Relaxed structures from a DFT study of Al(hfac)(CH3) adsorbed on Rh(211)

They can include metastable forms and reference structures, such as a clean host or a free molecule. Learned potentials proposed many of the starting structures, and made any amorphous part.

A slab (AlC6F6H4O2Rh120), relaxed in rev-vdW-DF2 with the first 60 atoms held:
139
Lattice="13.4753 0 0 -2.6951 13.2031 0 0 0 25" pbc="T T F"
Rh 6.738 0 6
Rh -0.27 1.32 6
Rh 6.199 2.641 6
Rh -0.808 3.961 6
Rh 5.66 5.281 6
Rh -1.347 6.601 6
Rh 5.121 7.922 6
Rh -1.887 9.242 6
Rh 4.582 10.562 6
Rh -2.426 11.883 6
Rh 2.156 0.44 6.778
Rh 8.624 1.76 6.778
Rh 1.617 3.081 6.778
Rh 8.085 4.401 6.778
Rh 1.078 5.721 6.778
Rh 7.546 7.042 6.778
Rh 0.539 8.362 6.778
Rh 7.007 9.682 6.778
Rh 0 11.002 6.778
Rh 6.468 12.323 6.778
Rh 11.05 0.88 7.556
Rh 4.043 2.2 7.556
Rh 10.511 3.521 7.556
Rh 3.504 4.841 7.556
Rh 9.972 6.161 7.556
Rh 2.965 7.482 7.556
Rh 9.433 8.802 7.556
Rh 2.426 10.122 7.556
Rh 8.894 11.443 7.556
Rh 1.887 12.763 7.556
Rh 0 0 8.334
Rh 6.468 1.32 8.334
Rh -0.539 2.641 8.334
Rh 5.929 3.961 8.334
Rh -1.078 5.281 8.334
Rh 5.39 6.601 8.334
Rh -1.617 7.922 8.334
Rh 4.851 9.242 8.334
Rh -2.156 10.562 8.334
Rh 4.312 11.883 8.334
Rh 8.894 0.44 9.112
Rh 1.887 1.76 9.112
Rh 8.355 3.081 9.112
Rh 1.347 4.401 9.112
Rh 7.816 5.721 9.112
Rh 0.808 7.042 9.112
Rh 7.277 8.362 9.112
Rh 0.27 9.682 9.112
Rh 6.738 11.002 9.112
Rh -0.269 12.323 9.112
Rh 4.312 0.88 9.89
Rh 10.78 2.2 9.89
Rh 3.773 3.521 9.89
Rh 10.241 4.841 9.89
Rh 3.234 6.161 9.89
Rh 9.702 7.482 9.89
Rh 2.695 8.802 9.89
Rh 9.163 10.122 9.89
Rh 2.156 11.443 9.89
Rh 8.624 12.763 9.89
Rh 13.188 1.318 10.65
Rh 12.66 3.96 10.641
Rh 12.111 6.597 10.649
Rh 6.181 2.638 10.658
Rh 5.639 5.277 10.651
Rh 5.097 7.915 10.654
Rh 11.57 9.238 10.651
Rh 4.557 10.559 10.654
Rh 11.03 11.879 10.651
Rh 4.021 13.199 10.651
Rh 2.127 0.433 11.396
Rh 8.588 1.772 11.43
Rh 1.592 3.074 11.396
Rh 8.057 4.376 11.43
Rh 1.056 5.713 11.393
Rh 7.513 7.026 11.395
Rh 0.512 8.356 11.389
Rh 6.97 9.674 11.391
Rh -0.028 11.001 11.393
Rh 6.432 12.324 11.395
Rh 11.044 0.885 12.169
Rh 4.049 2.202 12.181
Rh 10.517 3.524 12.168
Rh 3.512 4.817 12.221
Rh 9.971 6.157 12.168
Rh 2.965 7.466 12.192
Rh 9.428 8.803 12.171
Rh 2.418 10.139 12.192
Rh 8.887 11.439 12.17
Rh 1.882 12.791 12.223
Rh 13.467 -0.001 13.034
Rh 6.464 1.319 13.04
Rh 12.933 2.646 13.03
Rh 5.925 3.967 13.037
Rh -1.078 5.287 13.029
Rh 5.397 6.604 13.029
Rh -1.617 7.924 13.033
Rh 4.846 9.244 13.034
Rh 11.311 10.559 13.036
Rh 4.318 11.888 13.029
Rh 8.897 0.421 13.696
Rh 1.835 1.749 13.685
Rh 1.301 4.407 13.69
Rh 7.813 5.742 13.696
Rh 0.788 7.044 13.686
Rh 7.262 8.364 13.69
Rh 0.248 9.674 13.685
Rh 6.723 10.996 13.691
Rh -0.312 12.3 13.69
Rh 8.391 3.09 13.925
Rh 10.799 2.163 14.41
Rh 10.244 4.888 14.41
Rh 3.173 6.178 14.425
Rh 9.653 7.493 14.408
Rh 2.626 8.789 14.412
Rh 9.106 10.111 14.409
Rh 2.107 11.403 14.424
Rh 8.581 12.732 14.407
Rh 4.193 0.834 14.494
Rh 3.644 3.514 14.489
Al 6.516 2.662 15.347
C 8.619 3.116 16.098
H 9.417 2.383 16.329
O 6.129 1.247 16.429
C 3.851 2.148 16.439
O 5.613 3.846 16.398
H 8.954 4.134 16.369
C 4.803 1.033 16.489
C 4.306 3.543 16.476
H 2.841 1.951 16.799
H 7.863 2.885 16.887
F 3.7 5.793 17.033
F 2.394 11.921 17.031
F 2.22 4.225 17.433
C 3.546 4.485 17.407
F 0.426 12.807 17.419
C 1.75 13.07 17.408
F 4.826 0.12 18.68
F 4.01 4.39 18.672

A slab (AlC6F6H4O2Rh120), relaxed in rev-vdW-DF2 with the first 60 atoms held:
139
Lattice="13.4753 0 0 -2.6951 13.2031 0 0 0 25" pbc="T T F"
Rh 6.738 0 6
Rh -0.27 1.32 6
Rh 6.199 2.641 6
Rh -0.808 3.961 6
Rh 5.66 5.281 6
Rh -1.347 6.601 6
Rh 5.121 7.922 6
Rh -1.887 9.242 6
Rh 4.582 10.562 6
Rh -2.426 11.883 6
Rh 2.156 0.44 6.778
Rh 8.624 1.76 6.778
Rh 1.617 3.081 6.778
Rh 8.085 4.401 6.778
Rh 1.078 5.721 6.778
Rh 7.546 7.042 6.778
Rh 0.539 8.362 6.778
Rh 7.007 9.682 6.778
Rh 0 11.002 6.778
Rh 6.468 12.323 6.778
Rh 11.05 0.88 7.556
Rh 4.043 2.2 7.556
Rh 10.511 3.521 7.556
Rh 3.504 4.841 7.556
Rh 9.972 6.161 7.556
Rh 2.965 7.482 7.556
Rh 9.433 8.802 7.556
Rh 2.426 10.122 7.556
Rh 8.894 11.443 7.556
Rh 1.887 12.763 7.556
Rh 0 0 8.334
Rh 6.468 1.32 8.334
Rh -0.539 2.641 8.334
Rh 5.929 3.961 8.334
Rh -1.078 5.281 8.334
Rh 5.39 6.601 8.334
Rh -1.617 7.922 8.334
Rh 4.851 9.242 8.334
Rh -2.156 10.562 8.334
Rh 4.312 11.883 8.334
Rh 8.894 0.44 9.112
Rh 1.887 1.76 9.112
Rh 8.355 3.081 9.112
Rh 1.347 4.401 9.112
Rh 7.816 5.721 9.112
Rh 0.808 7.042 9.112
Rh 7.277 8.362 9.112
Rh 0.27 9.682 9.112
Rh 6.738 11.002 9.112
Rh -0.269 12.323 9.112
Rh 4.312 0.88 9.89
Rh 10.78 2.2 9.89
Rh 3.773 3.521 9.89
Rh 10.241 4.841 9.89
Rh 3.234 6.161 9.89
Rh 9.702 7.482 9.89
Rh 2.695 8.802 9.89
Rh 9.163 10.122 9.89
Rh 2.156 11.443 9.89
Rh 8.624 12.763 9.89
Rh 5.642 5.279 10.649
Rh 5.114 7.921 10.641
Rh 4.565 10.558 10.649
Rh 13.181 1.317 10.654
Rh 6.179 2.637 10.651
Rh 12.646 3.957 10.652
Rh 12.111 6.599 10.658
Rh 11.568 9.239 10.651
Rh 11.026 11.876 10.654
Rh 4.024 13.199 10.651
Rh 2.119 0.432 11.391
Rh 8.596 1.759 11.393
Rh 1.581 3.082 11.395
Rh 8.056 4.395 11.396
Rh 1.042 5.734 11.431
Rh 7.521 7.035 11.396
Rh 0.511 8.338 11.429
Rh 6.985 9.674 11.393
Rh -0.033 10.987 11.394
Rh 6.441 12.317 11.389
Rh 11.043 0.897 12.192
Rh 4.036 2.197 12.17
Rh 10.507 3.549 12.222
Rh 3.498 4.846 12.168
Rh 9.978 6.163 12.181
Rh 2.971 7.484 12.168
Rh 9.441 8.777 12.222
Rh 2.425 10.118 12.17
Rh 8.894 11.427 12.192
Rh 1.882 12.764 12.171
Rh 13.47 0.002 13.034
Rh 6.46 1.317 13.036
Rh -0.533 2.646 13.029
Rh 5.921 3.96 13.034
Rh 12.394 5.28 13.039
Rh 5.388 6.608 13.03
Rh 11.853 7.927 13.039
Rh 4.85 9.249 13.029
Rh -2.149 10.565 13.029
Rh 4.312 11.886 13.033
Rh 8.872 0.433 13.686
Rh 1.872 1.753 13.691
Rh 8.313 3.058 13.69
Rh 1.351 4.382 13.696
Rh 7.765 5.71 13.685
Rh 7.229 8.368 13.69
Rh 0.266 9.703 13.696
Rh 6.716 11.005 13.685
Rh -0.285 12.325 13.69
Rh 0.845 7.05 13.925
Rh 4.255 0.868 14.409
Rh 10.731 2.162 14.425
Rh 3.73 3.49 14.407
Rh 3.253 6.121 14.409
Rh 2.697 8.846 14.411
Rh 9.102 10.139 14.425
Rh 2.106 11.454 14.408
Rh 8.555 12.75 14.412
Rh 10.122 4.796 14.491
Rh 9.574 7.477 14.491
Al -1.041 6.672 15.347
C 1.069 7.101 16.097
H 1.482 8.099 16.341
O 12.058 5.243 16.414
C 9.776 6.128 16.438
H 1.807 6.317 16.354
O 11.527 7.839 16.415
C 10.735 5.018 16.482
C 10.222 7.525 16.483
H 8.767 5.922 16.798
H 0.293 6.97 16.89
F 11.042 2.708 17.034
F 9.593 9.771 17.03
F 9.068 3.58 17.425
C 10.391 3.853 17.408
F 8.124 8.191 17.425
C 9.447 8.462 17.407
F 10.775 4.116 18.677
F 9.903 8.374 18.675

A slab (AlC6F6H4O2Rh120), relaxed in rev-vdW-DF2 with the first 60 atoms held:
139
Lattice="13.4753 0 0 -2.6951 13.2031 0 0 0 25" pbc="T T F"
Rh 6.738 0 6
Rh -0.27 1.32 6
Rh 6.199 2.641 6
Rh -0.808 3.961 6
Rh 5.66 5.281 6
Rh -1.347 6.601 6
Rh 5.121 7.922 6
Rh -1.887 9.242 6
Rh 4.582 10.562 6
Rh -2.426 11.883 6
Rh 2.156 0.44 6.778
Rh 8.624 1.76 6.778
Rh 1.617 3.081 6.778
Rh 8.085 4.401 6.778
Rh 1.078 5.721 6.778
Rh 7.546 7.042 6.778
Rh 0.539 8.362 6.778
Rh 7.007 9.682 6.778
Rh 0 11.002 6.778
Rh 6.468 12.323 6.778
Rh 11.05 0.88 7.556
Rh 4.043 2.2 7.556
Rh 10.511 3.521 7.556
Rh 3.504 4.841 7.556
Rh 9.972 6.161 7.556
Rh 2.965 7.482 7.556
Rh 9.433 8.802 7.556
Rh 2.426 10.122 7.556
Rh 8.894 11.443 7.556
Rh 1.887 12.763 7.556
Rh 0 0 8.334
Rh 6.468 1.32 8.334
Rh -0.539 2.641 8.334
Rh 5.929 3.961 8.334
Rh -1.078 5.281 8.334
Rh 5.39 6.601 8.334
Rh -1.617 7.922 8.334
Rh 4.851 9.242 8.334
Rh -2.156 10.562 8.334
Rh 4.312 11.883 8.334
Rh 8.894 0.44 9.112
Rh 1.887 1.76 9.112
Rh 8.355 3.081 9.112
Rh 1.347 4.401 9.112
Rh 7.816 5.721 9.112
Rh 0.808 7.042 9.112
Rh 7.277 8.362 9.112
Rh 0.27 9.682 9.112
Rh 6.738 11.002 9.112
Rh -0.269 12.323 9.112
Rh 4.312 0.88 9.89
Rh 10.78 2.2 9.89
Rh 3.773 3.521 9.89
Rh 10.241 4.841 9.89
Rh 3.234 6.161 9.89
Rh 9.702 7.482 9.89
Rh 2.695 8.802 9.89
Rh 9.163 10.122 9.89
Rh 2.156 11.443 9.89
Rh 8.624 12.763 9.89
Rh 5.111 7.92 10.646
Rh 13.182 1.315 10.652
Rh 6.179 2.637 10.653
Rh 12.642 3.956 10.657
Rh 5.64 5.279 10.655
Rh 12.11 6.598 10.654
Rh 11.564 9.238 10.657
Rh 4.563 10.557 10.655
Rh 11.026 11.879 10.652
Rh 4.024 13.2 10.653
Rh 2.121 0.432 11.393
Rh 8.594 1.758 11.394
Rh 1.582 3.076 11.396
Rh 8.056 4.396 11.398
Rh 1.045 5.713 11.392
Rh 7.519 7.034 11.399
Rh 0.506 8.357 11.392
Rh 6.98 9.673 11.395
Rh -0.034 10.992 11.396
Rh 6.44 12.316 11.392
Rh 11.042 0.893 12.189
Rh 4.038 2.201 12.175
Rh 10.503 3.541 12.211
Rh 3.498 4.846 12.178
Rh 9.982 6.164 12.177
Rh 2.971 7.484 12.168
Rh 9.433 8.782 12.212
Rh 2.424 10.117 12.179
Rh 8.891 11.43 12.189
Rh 1.885 12.763 12.176
Rh 13.473 0.003 13.034
Rh 6.465 1.321 13.038
Rh -0.533 2.643 13.029
Rh 5.925 3.962 13.039
Rh -1.075 5.279 13.032
Rh 5.383 6.607 13.042
Rh -1.617 7.931 13.032
Rh 4.845 9.244 13.041
Rh -2.151 10.569 13.028
Rh 4.312 11.886 13.037
Rh 8.875 0.436 13.688
Rh 1.874 1.757 13.692
Rh 8.327 3.07 13.696
Rh 1.338 4.399 13.7
Rh 7.781 5.715 13.697
Rh 0.795 7.04 13.71
Rh 7.245 8.363 13.696
Rh 0.26 9.683 13.7
Rh 6.718 11.002 13.689
Rh -0.281 12.324 13.692
Rh 4.254 0.869 14.413
Rh 10.743 2.166 14.421
Rh 3.718 3.505 14.412
Rh 3.182 6.146 14.416
Rh 2.64 8.796 14.418
Rh 9.115 10.14 14.422
Rh 2.099 11.437 14.413
Rh 8.557 12.75 14.411
Rh 10.183 4.805 14.472
Rh 9.632 7.492 14.471
Al -0.3 6.823 15.969
C 11.022 5.071 16.394
O 12.339 5.263 16.352
C 10.062 6.18 16.367
C 10.505 7.579 16.394
O 11.79 7.924 16.352
H 9.083 5.979 16.807
F 11.29 2.751 16.956
F 9.832 9.816 16.957
H 1.983 6.369 17.118
H 1.655 8.124 17.083
C 1.194 7.132 17.223
C 10.665 3.911 17.332
C 9.716 8.502 17.331
F 9.337 3.656 17.372
F 8.396 8.211 17.368
H 0.806 7.08 18.256
F 11.069 4.174 18.593
F 10.189 8.42 18.593

A slab (AlC6F6H4O2Rh120), relaxed in rev-vdW-DF2 with the first 60 atoms held:
139
Lattice="13.4753 0 0 -2.6951 13.2031 0 0 0 25" pbc="T T F"
Rh 6.738 0 6
Rh -0.27 1.32 6
Rh 6.199 2.641 6
Rh -0.808 3.961 6
Rh 5.66 5.281 6
Rh -1.347 6.601 6
Rh 5.121 7.922 6
Rh -1.887 9.242 6
Rh 4.582 10.562 6
Rh -2.426 11.883 6
Rh 2.156 0.44 6.778
Rh 8.624 1.76 6.778
Rh 1.617 3.081 6.778
Rh 8.085 4.401 6.778
Rh 1.078 5.721 6.778
Rh 7.546 7.042 6.778
Rh 0.539 8.362 6.778
Rh 7.007 9.682 6.778
Rh 0 11.002 6.778
Rh 6.468 12.323 6.778
Rh 11.05 0.88 7.556
Rh 4.043 2.2 7.556
Rh 10.511 3.521 7.556
Rh 3.504 4.841 7.556
Rh 9.972 6.161 7.556
Rh 2.965 7.482 7.556
Rh 9.433 8.802 7.556
Rh 2.426 10.122 7.556
Rh 8.894 11.443 7.556
Rh 1.887 12.763 7.556
Rh 0 0 8.334
Rh 6.468 1.32 8.334
Rh -0.539 2.641 8.334
Rh 5.929 3.961 8.334
Rh -1.078 5.281 8.334
Rh 5.39 6.601 8.334
Rh -1.617 7.922 8.334
Rh 4.851 9.242 8.334
Rh -2.156 10.562 8.334
Rh 4.312 11.883 8.334
Rh 8.894 0.44 9.112
Rh 1.887 1.76 9.112
Rh 8.355 3.081 9.112
Rh 1.347 4.401 9.112
Rh 7.816 5.721 9.112
Rh 0.808 7.042 9.112
Rh 7.277 8.362 9.112
Rh 0.27 9.682 9.112
Rh 6.738 11.002 9.112
Rh -0.269 12.323 9.112
Rh 4.312 0.88 9.89
Rh 10.78 2.2 9.89
Rh 3.773 3.521 9.89
Rh 10.241 4.841 9.89
Rh 3.234 6.161 9.89
Rh 9.702 7.482 9.89
Rh 2.695 8.802 9.89
Rh 9.163 10.122 9.89
Rh 2.156 11.443 9.89
Rh 8.624 12.763 9.89
Rh 4.033 13.201 10.646
Rh 13.181 1.316 10.657
Rh 6.18 2.635 10.654
Rh 12.643 3.957 10.653
Rh 5.641 5.278 10.653
Rh 12.104 6.596 10.652
Rh 5.101 7.918 10.653
Rh 11.564 9.237 10.657
Rh 4.562 10.56 10.655
Rh 11.032 11.88 10.654
Rh 2.123 0.435 11.392
Rh 8.597 1.751 11.395
Rh 1.583 3.07 11.396
Rh 8.057 4.394 11.392
Rh 1.043 5.713 11.393
Rh 7.516 7.039 11.394
Rh 0.504 8.357 11.396
Rh 6.978 9.678 11.398
Rh -0.033 10.995 11.392
Rh 6.441 12.315 11.399
Rh 11.05 0.86 12.212
Rh 4.041 2.196 12.179
Rh 10.508 3.508 12.189
Rh 3.502 4.841 12.176
Rh 9.964 6.174 12.189
Rh 2.96 7.482 12.175
Rh 9.425 8.822 12.211
Rh 2.42 10.127 12.178
Rh 8.904 11.445 12.177
Rh 1.893 12.765 12.168
Rh 0.001 0.009 13.032
Rh 6.463 1.322 13.041
Rh -0.534 2.647 13.028
Rh 5.929 3.964 13.037
Rh 12.395 5.284 13.034
Rh 5.387 6.602 13.038
Rh -1.611 7.924 13.029
Rh 4.847 9.243 13.039
Rh -2.153 10.56 13.032
Rh 4.305 11.888 13.042
Rh 8.862 0.441 13.696
Rh 1.877 1.761 13.7
Rh 8.336 3.08 13.689
Rh 1.336 4.402 13.692
Rh 7.797 5.717 13.688
Rh 0.796 7.038 13.692
Rh 7.249 8.351 13.696
Rh 0.26 9.68 13.7
Rh 6.703 10.996 13.697
Rh -0.283 12.321 13.71
Rh 4.258 0.875 14.417
Rh 10.732 2.218 14.422
Rh 3.716 3.515 14.413
Rh 10.174 4.828 14.411
Rh 3.176 6.15 14.413
Rh 9.665 7.447 14.421
Rh 2.64 8.786 14.412
Rh 2.103 11.428 14.416
Rh 9.104 10.086 14.472
Rh 8.555 12.773 14.471
Al -1.374 12.094 15.97
C 9.942 10.349 16.395
O 11.259 10.536 16.353
C 8.985 11.461 16.368
C 9.432 12.859 16.393
O 10.718 13.2 16.351
H 8.006 11.262 16.808
F 11.463 1.895 16.955
F 10.202 8.028 16.959
H 3.247 0.204 17.111
H 0.928 11.662 17.093
C 0.119 12.4 17.226
C 11.343 0.582 17.331
C 9.58 9.19 17.333
F 10.022 0.296 17.37
F 8.252 8.94 17.372
H -0.26 12.307 18.258
F 11.818 0.499 18.592
F 9.984 9.453 18.595
